Relaxed surfaces of CoPd (Cmcm)

Miller indices refer to the conventional cell with roughly a = 2.7 Å, b = 9.9 Å, c = 4.1 Å. A slab's termination, or an adsorbate's site, needn't be the most stable one. Unless it was free, the lattice is the bulk crystal's, which may come from another functional.

A (111) slab (8 Co and 8 Pd atoms, net moment 18.2 μB), relaxed in RPBE:
16
Lattice="4.9161 0 0 0.7409 5.0966 0 0 0 21.7066" pbc="T T F"
Co 3.753 1.461 7.377
Pd 1.36 2.55 7.371
Pd 3.82 4.059 7.648
Co 0.57 0.001 8.02
Co 2.347 0.978 9.292
Pd 4.845 2.067 9.615
Pd 2.398 3.568 9.939
Co 4.846 4.645 10.091
Co 0.811 0.452 11.616
Pd 3.259 1.528 11.768
Pd 0.812 3.029 12.091
Co 3.31 4.118 12.414
Co 5.087 5.095 13.686
Pd 1.837 1.037 14.059
Pd 4.297 2.547 14.335
Co 1.904 3.635 14.329

A (111) slab with H added as an adsorbate (8 Co, 1 H and 8 Pd atoms, net moment 18.2 μB), relaxed in RPBE with the first 8 atoms held:
17
Lattice="4.9161 0 0 0.7409 5.0966 0 0 0 21.7066" pbc="T T F"
Co 3.753 1.461 6.127
Pd 1.36 2.55 6.121
Pd 3.82 4.059 6.398
Co 0.57 0.001 6.77
Co 2.347 0.978 8.042
Pd 4.845 2.067 8.365
Pd 2.398 3.568 8.689
Co 4.846 4.645 8.841
Co 0.813 0.461 10.364
Pd 3.263 1.525 10.522
Pd 0.813 3.034 10.823
Co 3.303 4.12 11.162
Co 5.098 5.07 12.417
Pd 1.873 1.001 12.839
Pd 4.329 2.519 13.097
Co 1.912 3.625 13.104
H 1.047 2.28 13.909

A (111) slab with H added as an adsorbate (8 Co, 1 H and 8 Pd atoms, net moment 18.2 μB), relaxed in RPBE with the first 8 atoms held:
17
Lattice="4.9161 0 0 0.7409 5.0966 0 0 0 21.7066" pbc="T T F"
Co 3.753 1.461 6.127
Pd 1.36 2.55 6.121
Pd 3.82 4.059 6.398
Co 0.57 0.001 6.77
Co 2.347 0.978 8.042
Pd 4.845 2.067 8.365
Pd 2.398 3.568 8.689
Co 4.846 4.645 8.841
Co 0.82 0.458 10.355
Pd 3.282 1.528 10.531
Pd 0.827 3.031 10.836
Co 3.313 4.123 11.137
Co 5.056 5.076 12.467
Pd 1.835 1.046 12.784
Pd 4.274 2.541 13.085
Co 1.922 3.638 13.098
H 5.255 3.93 13.802
